Relaxed structures from a DFT study of one Ne atom in hydrogenated amorphous silicon nitride (SiN:H) with 20% H (modelled as Si44N62H26)

They can include metastable forms, forms that only their symmetry keeps from distorting, and reference structures, such as a clean host or a free molecule. Many lattices were held, and may come from another functional. Learned potentials proposed many of the starting structures, and made any amorphous part.

A cell of the film with one added Ne (26 H, 62 N, 1 Ne and 44 Si atoms), relaxed in r2SCAN+rVV10:
133
Lattice="10.9457 0.0126 0.1342 0.0137 10.8447 -0.291 0.1327 -0.2902 11.6509" pbc="T T T"
N 7.618 4.173 0.021
Si 2.043 7.423 0.01
Si 4.744 0.771 0.126
N 9.891 9.212 0.054
N 3.541 6.467 0.244
N 4.471 4.032 0.303
N 9.432 6.453 0.383
N 6.497 6.573 0.436
N 0.94 3.127 0.51
H 1.92 2.8 0.571
Si 6.109 3.356 0.592
Si 7.932 5.669 0.843
H 7.981 0.009 1.011
Si 0.064 1.722 1.065
Si 10.151 7.881 1.147
N 5.026 8.724 1.243
N 1.166 0.37 1.317
N 0.954 7.547 1.34
Si 3.797 5.257 1.448
H 1.733 4.261 1.658
N 4.638 0.603 1.837
Si 5.851 7.345 1.847
H 3.188 2.658 2.013
N 2.392 4.795 2.259
Si 4.418 9.932 2.338
H 9.067 2.153 2.449
N 5.825 3.223 2.375
H 9.406 8.013 2.392
H 7.474 8.802 2.433
N 7.726 5.306 2.534
N 10.068 2.074 2.641
Si 4.404 2.156 2.623
N 5.019 5.923 2.55
Si 1.49 10.654 2.604
N 2.783 9.511 2.657
Si 1.602 8.182 2.835
H 8.564 5.014 3.036
N 6.933 8.112 2.966
N 0.408 9.399 3.12
Si 6.19 4.763 3.178
H 0.166 5.062 3.568
Si 1.647 5.151 3.737
N 1.251 1.189 3.881
N 5.196 10.125 3.889
N 1.992 6.895 3.955
Si 10.469 1.473 4.221
N 3.965 1.844 4.266
H 9.395 7.502 4.289
Si 6.234 8.839 4.361
N 9.31 0.152 4.492
H 4.726 7.089 4.594
Si 10.357 9.62 4.57
Si 2.336 2.129 4.909
N 2.031 3.89 4.942
N 6.226 4.69 4.931
H 2.226 7.254 4.879
Si 5.147 0.826 5.009
N 6.707 1.56 5.022
N 9.648 8.153 5.03
N 5.507 7.471 5.141
Si 7.915 0.342 5.541
H 8.846 4.315 5.512
N 7.318 9.547 5.465
Si 6.752 3.2 5.729
H 1.45 4.039 5.776
N 0.282 10.059 5.843
N 10.658 2.037 5.87
N 8.408 3.483 5.888
Si 6.324 6.193 5.957
H 3.058 9.649 5.971
Si 8.408 8.352 6.191
N 2.112 1.317 6.51
N 4.718 0.802 6.644
N 7.886 6.753 6.572
H 0.24 9.358 6.575
Si 0.476 0.796 6.733
Ne 0.806 7.288 6.678
Si 9.339 2.442 6.848
H 5.287 8.888 6.875
Si 3.221 0.083 6.982
N 8.418 0.94 7.09
H 9.918 5.249 7.055
H 2.973 6.371 7.311
N 6.064 3.194 7.358
N 5.577 5.932 7.47
N 8.928 9.072 7.642
Si 8.861 5.918 7.85
N 5.191 8.733 7.875
Si 5.238 1.821 7.961
H 9.856 3.077 8.05
H 1.026 5.263 8.103
N 3.116 6.641 8.287
Si 8.99 -0.126 8.37
N 10.584 0.548 8.428
Si 6.234 4.638 8.365
Si 4.773 7.169 8.417
H 7.756 2.414 8.536
H 8.552 8.577 8.453
N 3.328 -0.128 8.687
N 6.063 0.6 8.841
N 7.902 4.864 8.829
Si 4.997 10.136 8.822
H 10.27 7.559 8.86
N 4.082 2.433 9.143
N 9.691 6.765 9.118
Si 1.961 5.718 9.153
H 1.517 9.589 9.236
N 7.997 2.335 9.518
Si 2.929 1.268 9.627
N 1.345 1.942 9.628
N 5.325 4.736 9.796
N 8.348 10.567 9.76
Si 0.217 0.695 9.873
N 1.057 10.093 9.993
Si 7.141 0.99 10.104
Si 8.569 3.79 10.11
N 2.39 4.327 10.107
N 5.127 7.374 10.08
Si 4.023 3.748 10.242
N 10.336 4.193 10.276
N 1.082 6.584 10.394
Si 0.961 3.38 10.495
Si 10.387 5.957 10.504
N 5.258 9.941 10.533
Si 5.295 5.983 10.995
H 10.833 8.982 11.062
N 3.257 0.764 11.243
Si 4.617 8.542 11.232
N 2.89 8.703 11.331
Si 2.156 10.27 11.316
Si 9.144 10.363 11.313
N 10.203 0.93 11.473
N 6.221 1.526 11.482

A cell of the film with one added Ne (26 H, 62 N, 1 Ne and 44 Si atoms), relaxed in r2SCAN+rVV10:
133
Lattice="10.9457 0.0126 0.1342 0.0137 10.8447 -0.291 0.1327 -0.2902 11.6509" pbc="T T T"
N 7.645 4.17 -0.011
Si 2.06 7.415 -0.012
N 9.928 9.232 0.041
Si 4.779 0.757 0.103
N 3.546 6.454 0.24
N 4.492 4.034 0.273
N 9.437 6.47 0.321
N 6.494 6.551 0.414
H 1.967 2.819 0.545
N 0.986 3.14 0.48
Si 6.133 3.353 0.562
Si 7.945 5.67 0.805
H 8.018 0.032 0.988
Si 0.112 1.735 1.046
Si 10.169 7.882 1.113
N 5.045 8.711 1.218
N 1.205 0.377 1.3
N 0.968 7.532 1.315
Si 3.813 5.246 1.44
H 1.747 4.268 1.647
N 4.667 0.592 1.815
Si 5.863 7.331 1.826
H 3.22 2.65 1.988
N 5.852 3.219 2.345
N 2.411 4.788 2.256
Si 4.443 9.919 2.316
H 9.118 2.183 2.431
H 9.422 7.996 2.36
H 7.492 8.789 2.4
N 7.749 5.307 2.498
N 5.035 5.912 2.538
Si 4.435 2.146 2.599
N 10.117 2.08 2.626
N 2.808 9.492 2.637
Si 1.522 10.643 2.583
Si 1.616 8.166 2.813
N 6.955 8.1 2.937
H 8.59 5.034 3.005
N 0.431 9.39 3.09
Si 6.217 4.757 3.152
H 0.179 5.016 3.56
Si 1.658 5.133 3.733
N 1.289 1.174 3.865
N 5.226 10.116 3.865
N 1.971 6.883 3.958
Si 10.509 1.463 4.202
N 4 1.836 4.243
H 9.454 7.485 4.281
Si 6.266 8.829 4.335
N 9.351 0.141 4.475
H 4.726 7.105 4.61
Si 10.399 9.609 4.555
Si 2.373 2.116 4.891
N 2.062 3.875 4.934
N 6.263 4.681 4.905
H 2.066 7.252 4.906
Si 5.182 0.816 4.984
N 6.743 1.549 4.995
N 9.701 8.137 5.023
N 5.538 7.467 5.122
N 7.357 9.536 5.435
Si 7.951 0.332 5.517
H 8.888 4.291 5.471
Si 6.788 3.19 5.702
H 1.495 4.02 5.777
N 0.339 10.039 5.822
N 10.697 2.02 5.853
N 8.447 3.466 5.857
Si 6.352 6.186 5.931
H 3.107 9.636 5.946
Si 8.445 8.344 6.17
N 2.155 1.303 6.491
N 7.918 6.744 6.539
H 0.295 9.327 6.546
N 4.759 0.793 6.621
Si 0.519 0.78 6.714
Si 9.376 2.429 6.824
H 5.392 8.887 6.867
Si 3.264 0.068 6.959
H 9.948 5.221 6.982
N 8.451 0.931 7.067
H 2.954 6.427 7.236
N 6.104 3.189 7.333
N 5.603 5.927 7.444
N 8.966 9.076 7.611
Si 8.908 5.897 7.794
Si 5.276 1.814 7.936
N 5.243 8.726 7.859
H 9.885 3.074 8.025
H 1.045 5.294 8.044
N 3.119 6.672 8.216
Si 9.025 -0.128 8.349
Si 6.269 4.639 8.34
N 10.62 0.548 8.403
Si 4.784 7.166 8.378
H 8.706 8.537 8.436
H 7.778 2.424 8.501
N 3.366 -0.142 8.665
H 10.434 7.467 8.73
N 6.098 0.592 8.821
N 7.939 4.879 8.803
Si 5.035 10.127 8.804
N 9.786 6.74 9.029
N 4.117 2.421 9.115
Si 1.986 5.731 9.099
H 1.542 9.587 9.217
N 8.013 2.35 9.484
Si 2.966 1.257 9.601
N 1.385 1.942 9.602
N 8.401 10.597 9.739
Si 0.252 0.701 9.849
N 5.356 4.726 9.768
N 2.423 4.335 10.047
N 1.087 10.098 9.972
Si 7.177 0.997 10.078
Si 8.601 3.794 10.081
N 5.074 7.346 10.055
Si 4.051 3.742 10.204
N 10.37 4.189 10.249
Ne 7.653 8.02 10.227
N 1.114 6.581 10.36
Si 1 3.384 10.46
Si 10.422 5.956 10.458
N 5.288 9.922 10.514
Si 5.288 5.965 10.977
H 10.871 8.998 11.048
N 3.293 0.756 11.218
Si 4.622 8.531 11.209
N 2.901 8.701 11.32
Si 2.185 10.271 11.297
Si 9.188 10.388 11.297
N 10.249 0.948 11.455
N 6.25 1.519 11.457

A cell of the film with one added Ne (26 H, 62 N, 1 Ne and 44 Si atoms), relaxed in r2SCAN+rVV10:
133
Lattice="11.3956 -0.1484 0.1518 -0.1483 11.091 -0.0746 0.1514 -0.0749 10.7624" pbc="T T T"
N 1.53 4.751 0.124
N 7.649 5.658 0.208
N 1.594 10.501 0.348
Si 8.627 2.43 0.372
N 5.604 3.99 0.46
Si 3.826 7.248 0.516
N 6.024 10.243 0.459
H 2.597 10.494 0.528
N 9.837 1.223 0.554
Si 11.031 2.416 0.741
N 9.769 3.666 0.9
Si 6.649 6.905 0.955
N 7.231 1.72 1.076
H 3.613 5.934 1.127
N 0.714 7.423 1.079
Si 7.545 9.733 1.114
Si 0.725 9.271 1.248
N 10.554 9.883 1.336
Si 8.809 5.007 1.441
N 3.287 3.054 1.479
H 3.511 8.316 1.493
Si 1.71 3.868 1.597
N 7.611 8.13 1.692
N 0.711 2.434 1.887
Si 5.976 4.458 2.156
N 9.631 6.284 2.243
N 5.776 6.174 2.285
Si -0.029 6.434 2.331
N 8.068 10.767 2.439
N 7.699 4.273 2.576
N 0.63 4.849 2.557
H 5.059 0.116 2.668
Si 7.205 1.146 2.729
Si 9.767 10.363 2.813
N 5.406 1.049 2.901
Si 4.102 2.248 2.876
N 1.287 9.276 2.862
Si 8.682 7.591 2.99
H 1.681 10.175 3.117
Si 0.949 1.585 3.312
N 5.017 3.678 3.423
N 2.71 1.415 3.555
N 9.778 8.806 3.569
N 11.205 0.161 3.73
H 5.181 8.295 3.688
Si 5.821 6.98 3.843
N 0.187 7.051 3.896
Si 0.028 8.715 3.916
N 7.9 2.032 4.091
Si 0.149 4.189 4.104
Si 8.195 3.801 4.176
N 7.521 7.184 4.212
H 2.934 0.976 4.453
N 0.436 2.583 4.601
Ne 4.32 10.158 4.625
N 9.839 4.367 4.78
Si 5.294 4.36 5.008
N 1.45 4.921 4.998
N 4.886 6.094 5.072
H 7.852 6.767 5.08
N 7.003 4.399 5.301
Si 1.027 6.518 5.26
Si 10.851 10.895 5.347
N 9.298 0.028 5.446
N 0.227 9.464 5.448
Si 8.016 1.201 5.63
N 2.349 7.54 5.567
H 6.897 10.179 5.585
H 1.833 4.461 5.822
H 8.788 10.393 5.99
N 6.906 -0.035 6.165
H 2.631 10.19 6.185
Si 0.57 2.422 6.297
H 4.99 2.465 6.333
N 4.628 3.425 6.323
Si 3.784 6.778 6.258
Si 1.737 9.033 6.27
Si 10.167 4.912 6.463
N 0.197 0.766 6.666
N 11.218 6.328 6.679
H 1.968 2.611 6.772
N 7.803 2.44 6.902
H 4.316 0.02 6.956
Si 7.353 4.132 6.978
N 11.004 3.532 7.143
H 9.674 9.117 7.113
N 8.71 5.146 7.314
N 3.49 5.483 7.397
N 4.178 8.064 7.355
H 5.16 8.253 7.576
N 4.868 0.402 7.724
N 9.271 9.837 7.716
Si 6.287 10.865 7.729
H 8.563 5.999 7.849
Si 4.491 4.176 7.903
N 1.516 8.481 7.915
H 2.381 1.15 7.983
H 11.439 3.858 8.011
Si 0.131 7.385 7.982
Si 10.55 0.052 8.126
H 10.227 2.277 8.189
H 3.106 5.917 8.241
H 1.488 4.208 8.335
N 6.209 4.445 8.35
H 10.365 8.035 8.429
N 9.717 1.441 8.514
Si 8.131 1.946 8.516
N 6.55 9.291 8.514
N 2.495 0.483 8.741
Si 3.08 8.369 8.694
H 8.414 7.627 8.926
Si 8.248 9.098 8.892
N 7.106 0.738 9.078
Si 4.067 0.212 9.209
N 3.675 3.461 9.304
N 0.29 6.289 9.264
N 11.182 10.601 9.467
Si 1.948 3.585 9.558
N 3.996 9.603 9.577
N 8.105 3.135 9.731
H 10.821 5.655 9.663
Si 1.331 0.449 9.935
N 2.864 7.155 9.927
Si 6.94 4.359 9.997
Si 5.586 9.089 9.985
N 0.986 2.209 10.064
N 8.638 9.795 10.409
N 4.797 1.224 10.458
Si 1.422 6.383 10.515
Si 6.435 0.726 10.706
N 5.598 7.488 10.651
Si 4.414 2.906 10.791
Si 10.076 10.6 10.757

A cell of the film with one added Ne (26 H, 62 N, 1 Ne and 44 Si atoms), relaxed in r2SCAN+rVV10:
133
Lattice="11.3956 -0.1484 0.1518 -0.1483 11.091 -0.0746 0.1514 -0.0749 10.7624" pbc="T T T"
Si 4.261 2.984 0.038
N 1.524 4.756 0.128
N 7.65 5.655 0.214
N 1.594 10.495 0.343
Si 8.618 2.427 0.384
Si 3.864 7.192 0.448
N 5.607 3.987 0.469
N 6.024 10.242 0.458
H 2.597 10.486 0.523
N 9.83 1.219 0.555
Si 11.025 2.411 0.745
N 9.762 3.659 0.916
H 3.728 5.825 0.93
Si 6.656 6.91 0.952
N 7.22 1.719 1.089
N 0.711 7.419 1.077
Si 7.545 9.736 1.112
Si 0.725 9.267 1.244
N 10.554 9.882 1.335
Si 8.805 5.005 1.449
N 3.283 3.059 1.488
H 3.529 8.2 1.478
Si 1.699 3.864 1.599
N 7.614 8.133 1.692
N 0.71 2.425 1.886
Si 5.97 4.471 2.164
N 9.627 6.285 2.246
N 5.769 6.194 2.287
Si -0.036 6.43 2.332
N 8.067 10.767 2.441
N 7.691 4.282 2.586
N 0.609 4.839 2.559
Si 7.199 1.141 2.741
H 5.043 0.099 2.755
Si 9.767 10.363 2.813
N 5.4 1.041 2.935
Si 4.1 2.25 2.888
N 1.293 9.271 2.855
Si 8.682 7.595 2.992
Ne 2.96 6.379 3.097
H 1.683 10.173 3.109
Si 0.947 1.583 3.315
N 5.012 3.687 3.429
N 2.708 1.412 3.562
N 9.78 8.807 3.57
N 11.207 0.156 3.73
H 5.167 8.322 3.743
Si 5.821 6.995 3.855
N 0.186 7.051 3.896
Si 0.033 8.715 3.912
N 7.901 2.033 4.094
Si 0.133 4.187 4.108
Si 8.19 3.803 4.183
N 7.521 7.193 4.214
H 2.937 0.955 4.449
N 0.424 2.58 4.602
N 9.83 4.369 4.788
Si 5.296 4.363 5.017
N 1.424 4.918 5.012
N 4.901 6.098 5.089
H 7.851 6.783 5.085
N 7.003 4.397 5.31
Si 1.011 6.517 5.271
Si 10.852 10.895 5.347
N 9.298 0.029 5.446
N 0.24 9.468 5.442
Si 8.016 1.203 5.632
N 2.344 7.522 5.577
H 6.886 10.183 5.581
H 1.812 4.457 5.833
H 8.786 10.393 5.988
H 2.698 10.16 6.085
N 6.898 -0.03 6.159
Si 1.759 9.035 6.247
Si 0.564 2.425 6.297
H 4.988 2.466 6.337
N 4.627 3.426 6.329
Si 3.786 6.775 6.265
Si 10.161 4.916 6.472
N 0.198 0.766 6.666
N 11.201 6.342 6.685
H 1.963 2.616 6.769
N 7.803 2.438 6.908
H 4.318 0.036 6.952
Si 7.351 4.13 6.986
N 10.998 3.534 7.148
H 9.674 9.12 7.109
N 8.706 5.145 7.326
N 3.492 5.483 7.405
N 4.18 8.069 7.351
H 5.162 8.26 7.568
N 4.868 0.413 7.725
N 9.272 9.84 7.712
Si 6.286 10.874 7.726
Si 4.49 4.175 7.911
H 8.554 6 7.856
N 1.521 8.511 7.9
H 2.38 1.155 7.984
H 11.435 3.857 8.017
Si 0.135 7.409 7.979
Si 10.551 0.053 8.125
H 10.226 2.278 8.192
H 3.106 5.92 8.247
H 1.486 4.209 8.338
N 6.208 4.441 8.359
H 10.375 8.061 8.443
N 9.717 1.441 8.516
Si 8.132 1.946 8.523
N 6.552 9.3 8.504
N 2.494 0.485 8.739
Si 3.08 8.382 8.684
H 8.413 7.629 8.915
Si 8.248 9.1 8.885
N 7.103 0.742 9.084
Si 4.067 0.218 9.21
N 3.673 3.463 9.313
N 0.293 6.304 9.255
N 11.181 10.601 9.466
Si 1.945 3.587 9.563
N 4 9.607 9.575
N 8.105 3.132 9.741
H 10.813 5.689 9.654
Si 1.331 0.448 9.934
N 2.859 7.155 9.899
Si 6.94 4.356 10.005
Si 5.594 9.095 9.975
N 0.983 2.209 10.067
N 8.638 9.792 10.405
N 4.793 1.227 10.464
Si 1.42 6.387 10.509
N 5.629 7.488 10.614
Si 6.43 0.727 10.712
Si 10.074 10.598 10.755

A cell of the film with one added Ne (26 H, 62 N, 1 Ne and 44 Si atoms), relaxed in r2SCAN+rVV10:
133
Lattice="11.3956 -0.1484 0.1518 -0.1483 11.091 -0.0746 0.1514 -0.0749 10.7624" pbc="T T T"
N 1.539 4.761 0.117
N 7.657 5.664 0.206
N 1.603 10.513 0.344
Si 8.633 2.436 0.384
N 5.615 3.996 0.459
Si 3.836 7.251 0.502
N 6.028 10.252 0.465
H 2.604 10.516 0.536
N 9.847 1.232 0.556
Si 11.041 2.426 0.738
N 9.777 3.672 0.908
Si 6.656 6.915 0.945
N 7.234 1.726 1.088
H 3.624 5.931 1.099
N 0.727 7.43 1.072
Si 7.551 9.746 1.113
Si 0.736 9.279 1.241
N 10.564 9.888 1.331
Si 8.818 5.014 1.44
N 3.3 3.062 1.481
H 3.52 8.31 1.487
Si 1.722 3.874 1.59
N 7.622 8.138 1.677
N 0.725 2.438 1.881
Si 5.982 4.471 2.155
N 9.646 6.291 2.232
N 5.773 6.19 2.275
Si -0.015 6.438 2.322
N 8.077 10.771 2.442
N 0.639 4.852 2.549
N 7.705 4.287 2.578
H 5.06 0.097 2.744
Si 7.211 1.144 2.739
Si 9.777 10.366 2.809
N 5.414 1.039 2.93
Si 4.115 2.247 2.879
N 1.299 9.281 2.853
Si 8.695 7.598 2.971
H 1.695 10.178 3.111
Si 0.963 1.583 3.303
N 5.033 3.681 3.421
N 2.724 1.401 3.543
N 9.79 8.808 3.561
N 11.214 0.165 3.726
H 5.192 8.331 3.729
Si 5.827 6.995 3.834
N 0.2 7.054 3.887
Si 0.041 8.717 3.906
N 7.911 2.035 4.093
Si 0.164 4.187 4.095
Si 8.207 3.804 4.176
N 7.534 7.179 4.183
H 2.955 0.934 4.424
N 0.457 2.582 4.593
N 9.855 4.365 4.777
Si 5.31 4.367 5.005
N 1.467 4.919 4.985
H 7.877 6.715 5.019
N 4.893 6.098 5.056
Si 1.042 6.515 5.248
N 7.021 4.407 5.307
Si 10.861 10.894 5.342
N 9.307 0.024 5.443
N 0.247 9.466 5.437
Si 8.026 1.198 5.629
N 2.364 7.533 5.555
H 6.894 10.178 5.587
H 1.848 4.46 5.811
H 8.795 10.386 5.981
H 2.7 10.169 6.084
N 6.909 -0.034 6.163
Si 1.769 9.037 6.239
Si 0.597 2.415 6.287
H 4.998 2.472 6.326
N 4.641 3.433 6.319
Si 3.8 6.785 6.25
Si 10.193 4.901 6.461
N 0.211 0.763 6.66
N 11.238 6.323 6.67
H 1.998 2.597 6.758
H 4.333 0.044 6.95
N 7.814 2.432 6.903
Ne 6.876 7.145 6.916
Si 7.375 4.124 6.981
N 11.038 3.525 7.134
H 9.674 9.124 7.119
N 8.746 5.114 7.328
N 4.178 8.085 7.344
N 3.522 5.498 7.4
H 5.151 8.306 7.567
N 4.879 0.422 7.724
N 9.276 9.848 7.72
Si 6.296 10.883 7.732
H 0.072 3.996 7.853
Si 4.51 4.18 7.901
H 8.626 5.939 7.909
N 1.528 8.505 7.891
H 2.392 1.163 7.978
Si 0.147 7.4 7.961
Si 10.562 0.059 8.122
H 10.243 2.284 8.176
H 3.147 5.936 8.247
H 1.509 4.221 8.326
N 6.228 4.439 8.35
H 10.37 8.038 8.397
N 9.735 1.45 8.51
Si 8.148 1.952 8.521
N 6.556 9.319 8.527
N 2.503 0.492 8.732
Si 3.085 8.386 8.684
Si 8.253 9.119 8.902
H 8.424 7.65 8.954
N 7.115 0.754 9.084
Si 4.075 0.225 9.207
N 3.688 3.468 9.302
N 0.301 6.311 9.253
N 11.192 10.608 9.465
Si 1.961 3.595 9.552
N 4.002 9.615 9.572
N 8.121 3.138 9.739
H 10.827 5.687 9.651
Si 1.341 0.459 9.929
N 2.871 7.168 9.913
Si 6.952 4.36 9.998
Si 5.591 9.104 9.986
N 0.996 2.22 10.058
N 8.643 9.822 10.412
N 4.804 1.232 10.46
Si 1.432 6.393 10.505
N 5.606 7.498 10.639
Si 6.441 0.734 10.711
Si 4.424 2.915 10.791
Si 10.087 10.612 10.756

A cell of the film with one added Ne (26 H, 62 N, 1 Ne and 44 Si atoms), relaxed in r2SCAN+rVV10:
133
Lattice="11.3956 -0.1484 0.1518 -0.1483 11.091 -0.0746 0.1514 -0.0749 10.7624" pbc="T T T"
Si 4.27 2.984 0.037
N 1.528 4.745 0.133
N 7.659 5.661 0.221
N 1.59 10.497 0.329
Si 8.623 2.429 0.384
N 5.613 3.988 0.469
Si 3.828 7.249 0.515
N 6.025 10.234 0.457
N 9.835 1.221 0.554
H 2.583 10.524 0.557
Si 11.032 2.415 0.737
N 9.775 3.666 0.9
Si 6.65 6.899 0.967
N 7.224 1.717 1.088
H 3.615 5.937 1.133
N 0.716 7.417 1.072
Si 7.546 9.725 1.108
Si 0.723 9.267 1.229
N 10.55 9.877 1.326
Si 8.82 5.01 1.445
N 3.293 3.054 1.489
H 3.512 8.319 1.488
Si 1.712 3.867 1.607
N 7.611 8.126 1.699
N 0.705 2.442 1.888
Si 5.989 4.441 2.165
N 9.64 6.285 2.25
N 5.779 6.164 2.299
Si -0.02 6.437 2.337
N 8.069 10.762 2.431
N 7.714 4.267 2.573
N 0.661 4.859 2.592
H 5.078 0.044 2.708
Si 7.208 1.13 2.736
Si 4.117 2.183 2.847
N 1.289 9.29 2.838
Si 9.761 10.363 2.799
N 5.415 0.987 2.917
Si 8.685 7.593 2.998
H 1.695 10.192 3.068
Si 0.954 1.56 3.292
N 2.71 1.261 3.431
N 5.061 3.62 3.425
N 9.772 8.82 3.571
N 11.183 0.166 3.724
H 5.157 8.295 3.747
Si 5.817 6.972 3.856
N 0.169 7.088 3.887
Si 0.032 8.75 3.896
N 7.897 2.026 4.094
Si 0.127 4.187 4.12
Si 8.21 3.795 4.172
N 7.519 7.191 4.219
H 2.958 0.719 4.265
N 0.483 2.58 4.597
Ne 2.942 3.348 4.843
N 9.834 4.356 4.782
Si 5.352 4.333 5.011
N 1.284 4.978 5.107
N 4.884 6.058 5.068
H 7.851 6.769 5.084
N 7.047 4.419 5.293
Si 0.943 6.585 5.288
Si 10.841 10.902 5.343
N 0.254 9.486 5.433
N 9.29 0.033 5.458
Si 8.006 1.201 5.636
N 2.331 7.525 5.574
H 6.891 10.177 5.582
H 1.633 4.572 5.97
H 8.786 10.402 6.011
H 2.715 10.161 6.095
N 6.894 -0.04 6.163
Si 3.768 6.745 6.245
Si 0.555 2.421 6.306
Si 1.767 9.044 6.252
H 5.155 2.456 6.429
N 4.808 3.418 6.396
Si 10.157 4.932 6.473
N 0.186 0.767 6.664
N 11.128 6.42 6.705
H 1.929 2.61 6.842
N 7.786 2.439 6.911
H 4.323 0.042 6.952
Si 7.339 4.134 6.985
N 10.981 3.536 7.149
H 9.674 9.1 7.105
N 8.702 5.139 7.329
N 4.181 8.025 7.347
N 3.471 5.434 7.365
H 5.166 8.208 7.562
N 4.873 0.404 7.73
N 9.273 9.822 7.707
Si 6.286 10.856 7.731
H 8.544 6.002 7.843
Si 4.523 4.186 7.931
N 1.531 8.51 7.906
H 2.394 1.161 7.98
H 11.4 3.835 8.035
Si 0.124 7.436 8.015
Si 10.541 0.046 8.12
H 10.211 2.266 8.187
H 3.023 5.853 8.185
H 1.481 4.199 8.345
N 6.227 4.486 8.386
N 9.703 1.43 8.511
Si 8.121 1.945 8.524
N 6.553 9.28 8.51
H 10.411 8.11 8.58
N 2.498 0.483 8.731
Si 3.092 8.357 8.686
H 8.418 7.612 8.915
Si 8.25 9.083 8.885
N 7.102 0.731 9.085
Si 4.067 0.207 9.211
N 0.327 6.278 9.24
N 3.683 3.467 9.316
N 11.179 10.602 9.459
Si 1.953 3.58 9.565
H 10.861 5.63 9.621
N 4.004 9.594 9.567
N 8.104 3.13 9.743
Si 1.33 0.447 9.921
N 2.871 7.15 9.924
Si 6.953 4.368 10.013
Si 5.591 9.08 9.982
N 0.988 2.204 10.062
N 8.639 9.785 10.401
N 4.793 1.22 10.468
Si 1.433 6.375 10.513
Si 6.432 0.72 10.712
N 5.603 7.483 10.658
Si 10.072 10.599 10.748

A cell of the film with one added Ne (26 H, 62 N, 1 Ne and 44 Si atoms), relaxed in r2SCAN+rVV10:
133
Lattice="11.3956 -0.1484 0.1518 -0.1483 11.091 -0.0746 0.1514 -0.0749 10.7624" pbc="T T T"
N 1.51 4.773 0.112
N 7.642 5.679 0.212
N 1.581 10.518 0.344
Si 8.613 2.451 0.379
N 9.826 1.244 0.546
N 5.598 4.012 0.457
Si 3.813 7.259 0.515
N 6.022 10.256 0.462
H 2.574 10.543 0.572
Si 11.02 2.442 0.723
N 9.759 3.688 0.895
Si 6.639 6.919 0.964
N 7.22 1.738 1.088
H 3.603 5.945 1.126
N 0.701 7.439 1.072
Si 7.542 9.746 1.115
Si 0.712 9.283 1.237
N 10.543 9.898 1.334
Si 8.801 5.026 1.441
N 3.28 3.098 1.466
H 3.495 8.325 1.492
Si 1.7 3.893 1.583
N 7.601 8.144 1.699
N 0.689 2.467 1.874
Si 5.963 4.473 2.158
N 9.623 6.3 2.247
N 5.765 6.192 2.296
Si -0.036 6.45 2.329
N 8.063 10.78 2.439
N 7.69 4.285 2.572
N 0.634 4.873 2.555
H 5.062 0.102 2.67
Si 7.198 1.153 2.737
Si 4.094 2.24 2.84
N 1.276 9.291 2.85
Si 9.757 10.375 2.811
N 5.399 1.038 2.913
Si 8.675 7.607 2.996
H 1.646 10.203 3.087
Si 0.949 1.58 3.272
N 2.701 1.31 3.378
N 5.006 3.675 3.419
N 9.771 8.822 3.573
N 11.188 0.182 3.723
H 5.163 8.333 3.736
Si 5.811 7.005 3.852
N 0.184 7.07 3.891
Si 0.024 8.732 3.912
H 2.977 0.62 4.071
N 7.892 2.04 4.094
Si 0.165 4.19 4.094
Si 8.195 3.808 4.168
N 7.512 7.206 4.217
N 0.514 2.589 4.591
N 9.847 4.359 4.766
Si 5.298 4.372 4.999
N 1.45 4.934 4.995
N 4.885 6.103 5.07
H 7.84 6.787 5.085
N 7.007 4.414 5.29
Si 1.024 6.528 5.251
Si 11.002 -0.173 5.418
N 0.244 9.49 5.437
N 9.299 0.049 5.454
Si 8.009 1.214 5.637
N 2.352 7.537 5.556
H 6.899 10.188 5.594
H 1.835 4.479 5.821
Ne 3.261 1.219 5.927
H 8.792 10.416 6.002
H 2.721 10.129 6.095
N 6.906 -0.029 6.178
Si 1.76 9.038 6.244
Si 0.568 2.447 6.298
N 4.66 3.455 6.334
Si 3.782 6.786 6.253
H 5.055 2.51 6.354
Si 10.159 4.931 6.447
N 0.2 0.788 6.661
N 11.213 6.345 6.667
N 7.787 2.457 6.907
H 1.905 2.705 6.876
H 4.363 -0.095 7.023
Si 7.344 4.152 6.972
N 10.98 3.55 7.125
H 9.665 9.145 7.108
N 8.702 5.171 7.295
N 3.478 5.492 7.388
N 4.185 8.067 7.355
H 5.168 8.248 7.576
N 9.266 9.859 7.72
N 4.892 0.364 7.762
H 8.556 6.026 7.826
Si 6.314 10.86 7.753
Si 4.493 4.205 7.905
N 1.529 8.503 7.895
H 2.406 1.194 8.015
H 11.434 3.878 7.985
Si 0.134 7.414 7.962
Si 10.548 0.077 8.122
H 10.218 2.304 8.161
H 3.075 5.923 8.225
H 1.467 4.253 8.338
N 6.209 4.477 8.354
H 10.379 8.08 8.396
N 9.717 1.469 8.503
Si 8.129 1.966 8.52
N 6.564 9.285 8.529
N 2.503 0.497 8.746
Si 3.084 8.376 8.691
H 8.446 7.631 8.93
Si 8.261 9.099 8.9
N 7.124 0.747 9.094
Si 4.07 0.21 9.233
N 3.667 3.482 9.296
N 0.277 6.327 9.253
Si 1.937 3.61 9.547
N 11.178 10.621 9.464
H 10.807 5.69 9.639
N 3.992 9.6 9.593
N 8.094 3.153 9.736
Si 1.329 0.468 9.93
N 2.855 7.164 9.921
N 0.98 2.229 10.05
Si 6.936 4.383 9.998
Si 5.586 9.094 9.992
N 8.639 9.804 10.414
N 4.796 1.244 10.467
Si 1.407 6.403 10.505
Si 6.434 0.741 10.713
N 5.589 7.497 10.659
Si 4.407 2.932 10.784
Si 10.07 10.621 10.755
